Relaxed structures from a DFT study of one N2 molecule in amorphous SiO2 with one OH group to six Si (modelled as Si36O75H6)

They can include metastable forms, forms that only their symmetry keeps from distorting, and reference structures, such as a clean host or a free molecule. Many lattices were held, and may come from another functional. Learned potentials proposed many of the starting structures, and made any amorphous part.

A cell of the film with one added N2 (6 H, 2 N, 75 O and 36 Si atoms), relaxed in r2SCAN+rVV10:
119
Lattice="11.7475 0.0264 -0.0917 0.0264 11.8436 -0.0586 -0.0916 -0.0584 12.0127" pbc="T T T"
Si 2.805 6.467 0.08
Si 5.594 10.463 0.117
O 9.131 10.752 0.274
Si 9.982 7.426 0.373
O 1.955 7.805 0.424
O 9.593 5.878 0.525
O 0.506 9.978 0.468
O 2.034 5.146 0.562
Si 9.506 0.434 0.658
O 4.269 6.7 0.741
O 11.123 0.483 0.837
Si 10.023 4.344 0.814
O 4.942 9.305 1.026
O 6.018 11.762 0.981
Si 2.728 1.57 1.119
O 1.966 0.162 1.317
Si 0.556 11.29 1.402
O 11.457 4.349 1.544
O 1.79 2.764 1.636
Si 1.314 4.294 1.718
Si 4.769 7.87 1.744
O 8.922 3.606 1.753
O 10.44 8.062 1.779
O 4.102 1.545 1.966
O 8.901 0.968 2.067
Si 5.6 0.999 2.185
O 6.647 2.229 2.175
O 6.2 7.465 2.398
Si 8.225 2.365 2.55
O 7.494 9.777 2.841
O 3.602 8.013 2.865
O 0.362 10.877 2.95
O 1.75 4.989 3.104
H 6.989 10.562 3.107
Si 10.183 7.793 3.344
Si 7.183 8.297 3.399
O 5.707 0.17 3.587
O 8.601 7.547 3.59
O 10.985 6.456 3.762
O 8.379 2.546 4.16
Si 3.265 8.777 4.238
O 10.776 9.042 4.163
Si 0.331 9.974 4.285
O 4.144 10.116 4.295
O 1.69 9.06 4.387
O 2.237 2.888 4.58
Si 1.901 4.472 4.617
O 6.954 4.609 4.711
O 6.437 8.345 4.832
Si 4.807 11.505 4.761
O 4.931 2.67 4.888
H 5.362 3.539 4.915
O 9.634 4.638 5.043
O 3.518 0.613 5.142
Si 10.897 5.607 5.133
Si 8.279 3.792 5.199
H 6.669 5.387 5.224
Si 3.472 2.211 5.38
O 0.497 4.698 5.41
O 3.14 5.186 5.36
H 3.252 6.153 5.419
O 3.871 7.815 5.438
O 0.165 10.914 5.583
Si 5.422 7.887 5.983
O 5.782 11.293 6.03
O 10.737 6.67 6.335
O 5.906 6.416 6.474
O 8.147 3.451 6.79
O 3.099 2.486 6.942
H 0.208 3.332 6.949
O 5.506 8.937 7.186
Si 0.038 10.758 7.19
Si 6.156 10.418 7.341
O 5.054 4.122 7.431
O 11.364 2.914 7.48
O 7.747 10.251 7.483
O 1.147 9.67 7.617
O 10.334 10.245 7.551
Si 5.708 5.537 7.84
Si 10.152 6.735 7.84
O 0.322 0.331 7.933
O 9.039 7.94 7.913
Si 3.656 3.553 8.003
Si 8.349 4.21 8.221
O 9.564 5.269 8.192
O 2.309 7.413 8.22
Si 9.028 9.551 8.181
O 2.644 4.801 8.269
O 7.091 5.193 8.549
Si 0.066 1.76 8.631
Si 1.973 8.902 8.747
O 5.516 11.104 8.656
O 4.699 6.362 8.783
O 11.382 7.056 8.818
Si 3.08 6.207 8.942
O 3.413 9.592 8.963
O 3.113 0.321 9.313
O 3.905 2.818 9.421
O 8.472 3.105 9.396
O 1.358 2.204 9.5
Si 4.132 10.924 9.48
O 10.607 1.621 9.597
H 11.213 7.171 9.772
O 8.957 9.832 9.779
Si 2.823 1.753 9.989
O 1.2 8.977 10.166
Si 9.497 2.411 10.443
O 2.799 6.256 10.508
O 4.388 10.852 11.065
Si 8.349 9.655 11.264
O 6.757 9.863 11.279
O 10.114 3.566 11.393
O 11.17 7.654 11.406
O 8.854 1.313 11.458
O 2.971 1.727 11.578
N 6.556 4.266 11.66
Si 0.744 8.597 11.653
N 5.468 4.091 11.811
O 8.622 8.143 11.777

A cell of the film with one added N2 (6 H, 2 N, 75 O and 36 Si atoms), relaxed in r2SCAN+rVV10:
119
Lattice="11.7475 0.0264 -0.0917 0.0264 11.8436 -0.0586 -0.0916 -0.0584 12.0127" pbc="T T T"
Si 2.773 6.452 0.087
Si 5.586 10.446 0.127
O 9.129 10.767 0.303
Si 9.976 7.432 0.363
O 1.943 7.804 0.431
O 9.59 5.88 0.467
O 0.49 9.98 0.473
O 1.974 5.14 0.552
Si 9.503 0.456 0.652
O 11.119 0.499 0.837
Si 10.008 4.347 0.77
O 4.235 6.637 0.763
O 4.948 9.229 0.964
O 5.966 11.738 1.012
Si 2.71 1.567 1.127
O 1.958 0.152 1.321
Si 0.543 11.295 1.402
O 11.416 4.335 1.546
O 1.751 2.75 1.632
O 8.867 3.632 1.674
Si 1.274 4.28 1.715
Si 4.77 7.824 1.73
O 10.431 8.031 1.784
O 4.075 1.554 1.982
O 8.889 1.005 2.054
O 6.613 2.241 2.114
Si 5.574 1.001 2.196
O 6.197 7.397 2.385
Si 8.18 2.407 2.497
O 7.374 9.68 2.688
O 3.619 8.02 2.859
O 0.333 10.887 2.951
O 1.724 4.969 3.099
H 7.739 10.428 3.179
Si 10.191 7.769 3.352
Si 7.178 8.231 3.376
O 5.701 0.264 3.632
O 8.612 7.521 3.628
O 11.013 6.451 3.778
O 8.336 2.62 4.101
Si 3.283 8.798 4.223
O 10.776 9.038 4.152
Si 0.336 9.969 4.276
O 4.156 10.139 4.285
O 1.702 9.072 4.36
O 2.245 2.88 4.589
Si 1.908 4.465 4.614
O 6.969 4.699 4.696
O 6.448 8.326 4.817
Si 4.83 11.519 4.772
N 8.706 11.465 4.773
O 4.929 2.701 4.939
H 5.299 3.596 4.946
O 9.656 4.632 5.046
Si 10.916 5.604 5.149
O 3.537 0.613 5.202
Si 8.265 3.839 5.174
O 3.158 5.191 5.327
H 6.665 5.439 5.253
Si 3.472 2.211 5.411
O 0.518 4.699 5.43
H 3.254 6.159 5.396
O 3.874 7.835 5.43
N 9.113 0.296 5.6
O 0.167 10.897 5.582
Si 5.425 7.892 5.975
O 5.815 11.282 6.035
O 10.746 6.671 6.346
O 5.885 6.42 6.483
O 8.12 3.472 6.761
H 0.234 3.337 6.941
O 3.077 2.499 6.966
O 5.517 8.934 7.183
Si 0.046 10.752 7.191
Si 6.167 10.411 7.354
O 11.383 2.915 7.462
O 5.042 4.129 7.45
O 7.757 10.23 7.516
O 1.154 9.666 7.616
O 10.345 10.236 7.562
O 0.334 0.328 7.92
Si 5.697 5.545 7.853
Si 10.168 6.719 7.856
Si 3.643 3.565 8.022
O 9.066 7.932 7.956
Si 8.334 4.212 8.202
O 9.564 5.254 8.182
O 2.314 7.423 8.224
Si 9.046 9.544 8.213
O 2.631 4.816 8.267
O 7.091 5.206 8.545
Si 0.068 1.757 8.615
O 5.525 11.104 8.663
O 4.692 6.366 8.804
O 11.406 7.007 8.835
Si 1.982 8.911 8.752
Si 3.072 6.214 8.953
O 3.419 9.604 8.96
O 3.128 0.334 9.316
O 3.885 2.843 9.448
O 8.453 3.103 9.376
O 1.345 2.193 9.509
Si 4.139 10.932 9.488
O 10.589 1.612 9.557
H 11.232 7.142 9.785
O 8.986 9.848 9.806
Si 2.815 1.758 9.999
O 1.206 8.988 10.17
Si 9.491 2.407 10.411
O 2.774 6.255 10.515
O 4.383 10.847 11.071
Si 8.351 9.675 11.282
O 6.765 9.899 11.274
O 8.855 1.314 11.437
O 10.12 3.563 11.355
O 11.162 7.671 11.4
O 2.958 1.727 11.588
Si 0.741 8.605 11.654
O 8.614 8.161 11.792

A cell of the film with one added N2 (6 H, 2 N, 75 O and 36 Si atoms), relaxed in r2SCAN+rVV10:
119
Lattice="11.7475 0.0264 -0.0917 0.0264 11.8436 -0.0586 -0.0916 -0.0584 12.0127" pbc="T T T"
Si 2.79 6.486 0.07
Si 5.589 10.448 0.12
O 9.109 10.747 0.283
Si 9.99 7.411 0.359
O 1.96 7.836 0.419
O 0.483 9.992 0.441
O 1.999 5.172 0.539
O 9.598 5.86 0.484
Si 9.476 0.432 0.659
O 4.255 6.685 0.74
O 11.091 0.481 0.842
Si 10.025 4.33 0.801
O 4.931 9.29 1.024
O 6.009 11.745 0.986
Si 2.725 1.56 1.128
O 1.93 0.171 1.329
Si 0.527 11.288 1.397
O 11.451 4.343 1.541
O 1.813 2.786 1.605
O 8.903 3.61 1.732
Si 1.309 4.304 1.702
Si 4.765 7.853 1.741
O 10.444 8.024 1.776
O 4.082 1.51 2.001
O 8.863 0.975 2.06
O 6.613 2.239 2.144
Si 5.592 0.987 2.185
O 6.198 7.45 2.389
Si 8.188 2.38 2.53
O 7.5 9.757 2.83
O 3.61 8.003 2.873
O 0.337 10.835 2.935
O 1.755 5.001 3.085
H 7.01 10.548 3.103
Si 10.177 7.755 3.339
Si 7.181 8.279 3.391
O 5.727 0.172 3.595
O 8.593 7.52 3.584
N 11.399 1.876 3.697
O 10.972 6.417 3.76
O 8.318 2.564 4.142
Si 3.269 8.783 4.236
O 10.771 9 4.164
Si 0.321 9.937 4.274
O 4.129 10.135 4.284
O 1.688 9.042 4.378
O 2.316 2.921 4.557
Si 1.943 4.496 4.598
O 6.994 4.672 4.714
N 11.085 1.714 4.752
O 6.433 8.341 4.824
Si 4.819 11.508 4.763
H 5.388 3.564 4.942
O 4.991 2.679 4.953
O 9.684 4.566 5.057
Si 10.919 5.574 5.136
O 3.549 0.633 5.161
Si 8.279 3.798 5.2
O 3.179 5.225 5.328
H 6.7 5.43 5.252
Si 3.513 2.231 5.399
O 0.544 4.702 5.408
H 3.267 6.192 5.414
O 3.873 7.84 5.451
O 0.155 10.883 5.566
Si 5.428 7.891 5.986
O 5.794 11.277 6.029
O 10.741 6.64 6.333
O 5.9 6.417 6.477
O 8.132 3.456 6.792
O 3.088 2.506 6.95
H 0.259 3.382 7.011
O 5.531 8.931 7.195
Si 0.044 10.781 7.178
Si 6.18 10.411 7.342
O 5.04 4.132 7.451
O 7.773 10.246 7.471
O 11.413 3.008 7.569
O 1.171 9.717 7.615
O 10.356 10.262 7.577
Si 5.698 5.546 7.848
Si 10.166 6.721 7.842
O 0.318 0.381 7.869
O 9.074 7.944 7.916
Si 3.638 3.571 8.018
Si 8.334 4.213 8.225
O 9.55 5.269 8.199
O 2.306 7.437 8.198
Si 9.048 9.554 8.187
O 2.625 4.823 8.263
Si 0.066 1.772 8.646
O 7.081 5.201 8.556
Si 1.983 8.925 8.738
O 5.55 11.095 8.663
O 4.685 6.379 8.781
O 11.405 7.02 8.815
Si 3.066 6.231 8.932
O 3.43 9.598 8.959
O 3.157 0.334 9.294
O 3.87 2.851 9.445
O 8.453 3.112 9.406
Si 4.158 10.926 9.476
O 10.577 1.599 9.571
O 1.342 2.148 9.567
H 11.237 7.143 9.767
O 8.951 9.832 9.783
Si 2.833 1.741 10.007
O 1.199 8.989 10.15
Si 9.482 2.394 10.434
O 2.78 6.289 10.497
O 4.39 10.845 11.063
Si 8.343 9.646 11.267
O 6.75 9.841 11.282
O 8.831 1.299 11.446
O 10.12 3.533 11.39
O 11.178 7.651 11.396
O 3.017 1.687 11.593
Si 0.74 8.61 11.638
O 8.63 8.135 11.774

A cell of the film with one added N2 (6 H, 2 N, 75 O and 36 Si atoms), relaxed in r2SCAN+rVV10:
119
Lattice="11.7475 0.0264 -0.0917 0.0264 11.8436 -0.0586 -0.0916 -0.0584 12.0127" pbc="T T T"
Si 2.802 6.539 0.045
Si 5.627 10.522 0.097
O 9.149 10.752 0.28
Si 9.988 7.419 0.366
O 1.929 7.855 0.402
O 0.493 10.025 0.418
O 9.606 5.864 0.491
O 2.102 5.21 0.606
O 4.289 6.848 0.613
Si 9.508 0.438 0.661
O 11.125 0.515 0.83
Si 10.057 4.339 0.807
O 6.086 11.817 0.944
Si 2.745 1.573 1.125
O 4.951 9.418 1.053
O 1.958 0.184 1.356
Si 0.547 11.308 1.392
O 11.5 4.376 1.513
O 1.848 2.804 1.628
Si 1.355 4.33 1.723
N 4.963 4.349 1.678
Si 4.78 7.949 1.695
O 8.963 3.604 1.763
O 10.481 8.021 1.774
O 4.127 1.526 1.958
O 8.918 0.965 2.077
Si 5.633 1.005 2.178
O 6.679 2.235 2.209
O 6.21 7.519 2.334
Si 8.26 2.367 2.567
N 4.819 4.749 2.705
O 3.608 8.029 2.817
O 7.537 9.792 2.879
O 0.328 10.855 2.925
O 1.752 4.996 3.134
H 7.007 10.568 3.12
Si 10.194 7.76 3.336
Si 7.195 8.297 3.376
O 8.605 7.525 3.549
O 5.719 0.151 3.566
O 10.984 6.424 3.775
O 8.416 2.54 4.177
Si 3.269 8.772 4.205
O 10.78 9.009 4.16
Si 0.323 9.959 4.265
O 4.16 10.102 4.29
O 1.695 9.065 4.355
O 2.269 2.872 4.575
Si 1.903 4.45 4.636
O 6.956 4.578 4.737
Si 4.828 11.491 4.749
O 6.442 8.295 4.805
O 4.959 2.641 4.933
H 5.385 3.513 4.955
O 9.621 4.643 5.086
O 3.541 0.594 5.154
Si 8.284 3.772 5.229
H 6.661 5.36 5.239
Si 10.904 5.584 5.151
Si 3.488 2.192 5.397
O 0.483 4.64 5.411
O 3.11 5.175 5.416
H 3.251 6.14 5.411
O 3.867 7.791 5.393
O 0.151 10.905 5.558
Si 5.413 7.864 5.954
O 5.827 11.274 6
O 10.777 6.648 6.353
O 5.879 6.399 6.472
O 8.142 3.421 6.817
H 0.202 3.334 6.941
O 3.088 2.477 6.952
O 5.493 8.928 7.147
Si 0.039 10.762 7.167
Si 6.17 10.395 7.317
O 5.039 4.114 7.45
O 11.364 2.931 7.49
O 7.756 10.204 7.491
O 1.177 9.699 7.585
O 10.349 10.23 7.551
Si 5.688 5.533 7.847
O 0.307 0.341 7.901
Si 10.182 6.704 7.855
O 9.082 7.918 7.936
Si 3.633 3.556 8.01
Si 8.333 4.206 8.237
O 9.559 5.25 8.195
O 2.313 7.434 8.178
Si 9.05 9.529 8.19
O 2.617 4.805 8.258
O 7.081 5.202 8.544
Si 0.047 1.757 8.624
O 5.521 11.097 8.619
Si 1.98 8.918 8.723
O 4.674 6.356 8.79
O 11.418 6.984 8.836
Si 3.05 6.217 8.919
O 3.421 9.591 8.984
O 3.12 0.327 9.282
O 3.866 2.837 9.439
O 8.443 3.124 9.435
O 1.328 2.174 9.521
Si 4.145 10.937 9.459
O 10.568 1.608 9.567
H 11.239 7.134 9.783
O 8.983 9.817 9.787
Si 2.806 1.743 9.988
O 1.172 8.993 10.123
Si 9.486 2.402 10.445
O 2.722 6.282 10.476
O 4.424 10.905 11.041
Si 8.366 9.653 11.271
O 6.775 9.874 11.268
O 10.137 3.538 11.396
O 11.152 7.683 11.38
O 8.841 1.308 11.462
O 2.968 1.692 11.575
Si 0.72 8.634 11.617
O 8.617 8.145 11.807

A cell of the film with one added N2 (6 H, 2 N, 75 O and 36 Si atoms), relaxed in r2SCAN+rVV10:
119
Lattice="11.7475 0.0264 -0.0917 0.0264 11.8436 -0.0586 -0.0916 -0.0584 12.0127" pbc="T T T"
Si 2.848 6.403 0.119
Si 5.555 10.48 0.116
O 9.082 10.715 0.264
Si 9.911 7.419 0.355
O 1.873 7.656 0.446
O 9.559 5.858 0.491
Si 9.477 0.397 0.633
O 0.548 9.904 0.57
O 2.218 5.034 0.666
O 4.303 6.739 0.746
O 11.099 0.415 0.798
Si 10.024 4.347 0.85
O 6.01 11.787 0.951
Si 2.67 1.581 1.131
O 4.916 9.348 1.067
O 1.95 0.151 1.322
Si 0.546 11.268 1.422
O 11.487 4.42 1.51
O 1.732 2.726 1.759
O 8.943 3.634 1.831
Si 1.333 4.285 1.781
Si 4.766 7.901 1.767
O 10.348 8.056 1.763
O 4.094 1.576 1.891
O 8.902 0.981 2.037
Si 5.584 1.027 2.152
O 6.65 2.242 2.164
O 6.197 7.513 2.425
Si 8.225 2.366 2.564
O 3.586 8.005 2.879
O 7.505 9.82 2.87
O 0.344 10.925 2.986
H 6.98 10.602 3.107
O 1.699 5.01 3.171
Si 10.144 7.804 3.337
Si 7.17 8.346 3.43
O 5.665 0.195 3.557
O 8.57 7.572 3.639
O 10.946 6.462 3.737
O 10.756 9.055 4.133
O 8.358 2.522 4.183
Si 3.24 8.79 4.239
Si 0.31 9.982 4.293
O 4.093 10.145 4.257
O 1.661 9.056 4.383
O 2.154 2.944 4.688
Si 1.858 4.534 4.696
O 6.943 4.596 4.723
Si 4.745 11.539 4.719
O 4.868 2.72 4.807
H 5.343 3.564 4.883
O 6.407 8.415 4.851
O 9.63 4.626 5.031
O 3.456 0.657 5.063
Si 10.844 5.656 5.132
Si 8.274 3.784 5.209
H 6.671 5.391 5.215
Si 3.442 2.243 5.372
O 3.123 5.235 5.407
O 0.47 4.814 5.499
H 3.238 6.201 5.465
O 3.853 7.862 5.464
O 0.146 10.886 5.613
Si 5.409 7.927 6.003
O 5.681 11.339 6.019
O 10.594 6.766 6.276
O 5.896 6.444 6.463
O 8.154 3.486 6.812
H 0.121 3.354 6.949
O 3.187 2.452 6.963
O 5.497 8.975 7.208
Si -0.021 10.704 7.212
O 11.285 2.776 7.336
Si 6.074 10.489 7.34
O 5.104 4.124 7.469
O 10.25 10.216 7.515
O 7.67 10.405 7.496
O 1.071 9.608 7.657
Si 5.717 5.571 7.836
Si 9.987 6.871 7.768
O 8.788 7.994 7.786
O 0.268 0.255 7.989
Si 3.715 3.523 8.03
Si 8.909 9.592 8.143
Si 8.353 4.265 8.232
O 9.546 5.361 8.179
O 2.711 4.778 8.285
O 2.236 7.356 8.307
Si 0.021 1.73 8.579
O 7.099 5.251 8.56
O 5.407 11.159 8.649
O 11.152 7.419 8.728
O 4.705 6.415 8.759
Si 1.918 8.867 8.789
Si 3.107 6.187 8.975
O 3.36 9.575 8.956
O 2.995 0.294 9.368
O 1.333 2.241 9.379
O 3.906 2.769 9.449
O 8.487 3.175 9.422
N 0.226 4.793 9.499
Si 4.046 10.919 9.494
O 10.593 1.648 9.588
H 11.01 7.479 9.691
O 8.887 9.8 9.754
Si 2.748 1.761 9.98
O 1.209 8.955 10.238
Si 9.468 2.39 10.452
N 0.209 5.066 10.576
O 2.879 6.174 10.551
O 4.327 10.845 11.076
Si 8.287 9.632 11.244
O 6.697 9.86 11.26
O 8.817 1.243 11.407
O 11.086 7.705 11.392
O 10.064 3.474 11.483
O 2.792 1.801 11.576
Si 0.718 8.541 11.704
O 8.54 8.113 11.751

A cell of the film with one added N2 (6 H, 2 N, 75 O and 36 Si atoms), relaxed in r2SCAN+rVV10:
119
Lattice="11.7475 0.0264 -0.0917 0.0264 11.8436 -0.0586 -0.0916 -0.0584 12.0127" pbc="T T T"
Si 2.869 6.495 0.054
Si 5.661 10.494 0.092
Si 10.048 7.453 0.346
O 9.2 10.78 0.252
O 2.017 7.831 0.397
O 0.572 10.007 0.441
O 2.097 5.174 0.534
O 9.661 5.904 0.49
Si 9.573 0.462 0.632
O 4.332 6.73 0.716
O 11.191 0.512 0.811
Si 10.089 4.371 0.786
O 5.007 9.335 0.999
O 6.085 11.791 0.957
Si 2.795 1.597 1.093
O 2.034 0.188 1.296
Si 0.623 11.318 1.377
O 11.521 4.374 1.518
O 1.856 2.79 1.607
O 8.985 3.638 1.726
Si 1.378 4.32 1.69
Si 4.834 7.9 1.718
O 10.513 8.082 1.752
O 4.17 1.575 1.939
O 8.969 0.999 2.039
Si 5.666 1.028 2.161
O 6.713 2.258 2.152
O 6.266 7.496 2.369
Si 8.292 2.395 2.523
O 3.668 8.043 2.838
O 7.563 9.806 2.82
O 0.426 10.903 2.924
O 1.814 5.013 3.077
H 7.053 10.589 3.082
Si 10.251 7.817 3.317
Si 7.25 8.324 3.372
O 5.772 0.197 3.563
O 8.668 7.573 3.559
O 11.052 6.482 3.739
O 8.449 2.575 4.133
O 10.842 9.067 4.136
Si 3.332 8.805 4.213
Si 0.396 10 4.259
O 4.212 10.142 4.274
O 1.756 9.089 4.362
O 2.304 2.912 4.554
Si 1.966 4.495 4.59
O 7.016 4.633 4.686
Si 4.875 11.532 4.738
O 6.504 8.368 4.805
O 4.998 2.695 4.864
H 5.431 3.564 4.889
O 9.696 4.671 5.02
O 3.586 0.639 5.122
Si 10.964 5.633 5.11
Si 8.344 3.819 5.173
H 6.732 5.411 5.198
O 3.204 5.211 5.332
Si 3.539 2.237 5.356
O 0.561 4.719 5.384
H 3.315 6.178 5.391
O 3.936 7.84 5.411
O 0.228 10.939 5.557
Si 5.488 7.912 5.956
O 5.854 11.32 6.005
O 10.81 6.696 6.312
O 5.971 6.442 6.447
O 8.213 3.476 6.764
O 3.165 2.515 6.918
H 0.275 3.362 6.921
O 5.571 8.964 7.157
Si 0.105 10.786 7.164
Si 6.225 10.441 7.315
O 5.121 4.149 7.406
O 11.431 2.942 7.452
O 7.816 10.269 7.457
O 10.403 10.272 7.531
O 1.217 9.699 7.59
Si 5.775 5.564 7.814
Si 10.225 6.758 7.818
O 0.391 0.359 7.904
O 9.113 7.963 7.894
Si 3.723 3.581 7.978
Si 8.416 4.235 8.194
O 2.712 4.83 8.241
O 9.633 5.292 8.165
O 2.378 7.442 8.194
Si 9.098 9.575 8.16
O 7.16 5.22 8.522
Si 0.134 1.788 8.603
O 5.588 11.128 8.63
Si 2.042 8.931 8.721
O 4.767 6.389 8.758
O 11.456 7.073 8.796
Si 3.148 6.236 8.916
O 3.482 9.62 8.939
O 3.185 0.35 9.281
O 3.971 2.848 9.397
O 8.538 3.13 9.369
O 1.425 2.231 9.472
Si 4.202 10.953 9.454
O 10.675 1.648 9.568
H 11.283 7.198 9.748
O 9.024 9.858 9.756
Si 2.89 1.78 9.961
O 1.267 9.007 10.139
Si 9.563 2.436 10.416
O 2.867 6.285 10.482
O 4.455 10.885 11.039
Si 8.416 9.682 11.242
O 6.824 9.894 11.254
O 8.92 1.336 11.429
O 10.18 3.589 11.367
O 11.232 7.688 11.375
O 3.036 1.748 11.55
N 6.576 4.239 11.631
Si 0.808 8.627 11.625
N 5.481 4.12 11.781
O 8.686 8.171 11.758

A cell of the film with one added N2 (6 H, 2 N, 75 O and 36 Si atoms), relaxed in r2SCAN+rVV10:
119
Lattice="12.1212 -0.1404 -0.359 -0.1419 11.7578 -0.3131 -0.3611 -0.3112 11.8695" pbc="T T T"
O 7.939 0.964 -0.223
O 9.265 9.573 -0.207
O 0.433 0.039 0.036
Si 1.941 0.598 0.189
Si 7.621 4.333 0.209
O 10.494 1.37 0.303
O 8.818 3.329 0.605
O 7.949 5.863 0.579
Si 8.986 1.722 0.746
O 1.771 2.117 0.7
Si 2.226 3.656 0.759
O 6.289 3.771 0.915
O 2.558 11.382 0.932
O 3.476 7.629 1.159
O 3.724 3.617 1.34
Si 9.753 9.252 1.3
O 11.369 9.264 1.329
O 1.282 4.592 1.681
O 9.364 7.751 1.756
Si 5.109 4.157 1.929
Si 8.039 6.837 1.871
O 6.825 7.924 1.897
O 5.044 5.754 2.066
O 8.8 1.218 2.264
O 0.448 7.072 2.279
O 9.122 10.36 2.286
Si 2.119 10.958 2.446
Si 3.977 6.885 2.501
O 1.642 9.418 2.608
Si 0.236 8.622 2.697
Si 1.213 5.749 2.814
O 5.781 10.2 2.791
O 1.042 0.187 3.139
O 8.068 5.837 3.14
O 2.717 6.199 3.246
Si 6.143 8.671 3.157
Si 9.272 0.063 3.307
O 5.434 3.49 3.345
O 3.358 11.126 3.445
O 4.746 7.902 3.496
O 10.776 0.341 3.838
O 5.625 0.916 3.8
O 11.695 8.548 3.814
Si 4.928 11.17 3.772
O 0.34 2.55 4.073
O 0.43 5.175 4.099
H 7.958 6.107 4.059
Si 0.187 0.955 4.258
O 3.325 2.27 4.264
Si 4.948 2.308 4.302
O 7.16 8.642 4.406
H 7.474 0.621 4.458
O 8.267 0.072 4.573
H 2.867 1.821 4.988
Si 0.234 3.864 5.009
O 10.87 3.69 5.316
Si 11.181 8.691 5.327
O 5.058 10.755 5.328
O 9.583 8.993 5.401
O 0.833 0.596 5.707
Si 8.043 8.63 5.745
O 5.501 2.551 5.795
H 5.917 10.645 5.762
N 2.565 8.323 6.048
O 11.518 7.324 6.125
O 1.356 3.891 6.181
O 4.62 4.931 6.349
O 7.949 7.111 6.302
O -0.134 10.031 6.391
N 3.252 7.677 6.636
Si 0.373 11.509 6.737
Si 10.396 4.026 6.826
O 7.369 9.66 6.825
Si 4.822 3.444 6.948
O 8.95 4.743 6.862
H 4.428 5.707 6.887
O 3.389 2.75 7.357
O 11.535 5.029 7.433
O 11.462 0.331 7.543
Si 8.489 6.173 7.51
Si 1.953 3.475 7.621
Si 11.364 6.628 7.579
O 10.384 2.71 7.756
O 1.88 -0.229 7.923
O 9.847 6.858 8.108
O 5.836 3.408 8.199
Si 11.556 1.75 8.314
O 0.901 2.515 8.383
Si 7.204 9.783 8.445
O 2.307 4.71 8.629
O 7.324 6.048 8.598
O 3.525 10.187 8.929
O 7.08 11.35 8.897
O 0.333 7.323 8.976
O 5.856 9.045 8.984
O 8.497 9.053 9.089
Si 2.096 10.908 9.054
H 7.329 5.359 9.283
O 0.906 9.858 9.358
Si 5.662 3.189 9.777
O 11.357 1.518 9.895
Si 4.685 9.665 9.928
O 9.873 11.021 9.916
O 5.692 1.613 10.116
Si 2.886 4.696 10.146
Si 0.363 8.521 10.066
O 4.278 3.87 10.245
O 10.961 8.608 10.183
Si 9.587 9.456 10.21
Si 6.501 0.274 10.515
O 6.939 3.948 10.474
O 2.294 0.224 10.595
O 3.145 6.212 10.609
O 5.315 10.917 10.757
Si 10.92 0.377 10.952
O 4.039 8.615 10.956
O 1.835 3.976 11.137
O 1.401 8.111 11.238
Si 2.92 7.565 11.456

A cell of the film with one added N2 (6 H, 2 N, 75 O and 36 Si atoms), relaxed in r2SCAN+rVV10:
119
Lattice="12.1212 -0.1404 -0.359 -0.1419 11.7578 -0.3131 -0.3611 -0.3112 11.8695" pbc="T T T"
O 7.876 0.913 -0.162
O 9.327 9.841 -0.234
O 0.378 0.049 -0.013
Si 1.891 0.582 0.187
O 10.441 1.362 0.237
Si 7.549 4.24 0.3
O 1.716 2.086 0.748
O 8.753 3.256 0.729
Si 2.158 3.629 0.731
O 7.859 5.762 0.692
Si 8.955 1.645 0.783
O 2.495 11.333 0.905
O 6.231 3.677 1.032
O 3.469 7.718 1.157
Si 9.792 9.292 1.207
O 3.654 3.635 1.313
O 11.403 9.301 1.307
O 9.384 7.751 1.396
O 1.226 4.613 1.616
Si 8.104 6.884 1.836
Si 5.01 4.181 1.947
O 6.882 7.951 1.926
O 5.024 5.786 1.981
O 0.437 7.091 2.247
O 8.833 1.092 2.292
O 9.139 10.243 2.335
Si 2.121 10.948 2.449
Si 3.973 6.923 2.466
Si 0.222 8.63 2.7
O 1.631 9.42 2.677
Si 1.202 5.762 2.761
O 5.817 10.228 2.764
O 1.055 0.198 3.139
O 2.715 6.193 3.176
Si 6.157 8.698 3.165
Si 9.303 -0.057 3.34
O 8.402 6.24 3.285
O 5.216 3.623 3.433
O 3.392 11.12 3.395
H 8.233 5.315 3.497
O 4.756 7.917 3.465
O 5.535 1.024 3.648
Si 4.972 11.252 3.696
O 11.633 8.518 3.798
O 10.793 0.313 3.858
O 0.427 5.185 4.048
O 0.298 2.562 4.062
N 8.064 3.504 4.098
Si 0.199 0.963 4.254
Si 4.84 2.329 4.308
O 3.221 2.231 4.359
O 7.099 8.694 4.462
O 8.299 -0.175 4.606
N 8.182 2.695 4.849
Si 0.239 3.893 4.98
H 2.826 1.722 5.081
H 8.261 0.557 5.232
O 10.878 3.752 5.301
Si 11.152 8.688 5.322
O 5.113 10.935 5.275
O 9.559 8.972 5.431
O 0.849 0.625 5.705
H 5.972 10.751 5.68
O 5.458 2.541 5.788
Si 8.006 8.657 5.772
O 1.364 3.941 6.144
O 11.512 7.344 6.149
O -0.143 10.049 6.34
O 7.851 7.193 6.443
O 4.709 4.965 6.661
Si 0.355 11.524 6.72
Si 10.401 4.071 6.814
O 8.959 4.802 6.83
O 7.383 9.76 6.824
Si 4.854 3.392 7.017
H 5.315 5.601 7.062
O 3.372 2.782 7.349
O 11.427 0.351 7.505
O 11.534 5.049 7.454
Si 8.477 6.2 7.544
Si 1.939 3.514 7.589
Si 11.356 6.648 7.6
O 10.353 2.73 7.707
O 1.845 -0.206 7.927
O 9.838 6.868 8.146
Si 11.537 1.777 8.268
O 0.873 2.531 8.302
O 5.873 3.183 8.255
Si 7.167 9.82 8.435
O 2.247 4.724 8.63
O 7.312 5.945 8.623
O 5.825 9.04 8.927
O 3.522 10.246 8.914
O 7.013 11.37 8.937
O 0.318 7.337 9.002
O 8.449 9.082 9.102
Si 2.081 10.936 9.054
H 7.368 5.255 9.303
O 0.911 9.867 9.359
O 9.886 11.094 9.744
Si 5.612 3.101 9.838
O 11.362 1.581 9.858
Si 4.653 9.629 9.89
Si 2.826 4.657 10.139
Si 0.339 8.548 10.073
Si 9.584 9.555 10.143
O 4.247 3.872 10.204
O 10.929 8.663 10.151
O 5.563 1.547 10.264
O 2.262 0.247 10.6
Si 6.428 0.222 10.589
O 6.885 3.845 10.563
O 3.031 6.142 10.701
O 3.981 8.533 10.841
O 5.294 10.813 10.807
Si 10.895 0.417 10.878
O 1.78 3.858 11.078
O 1.348 8.127 11.263
Si 2.86 7.553 11.451
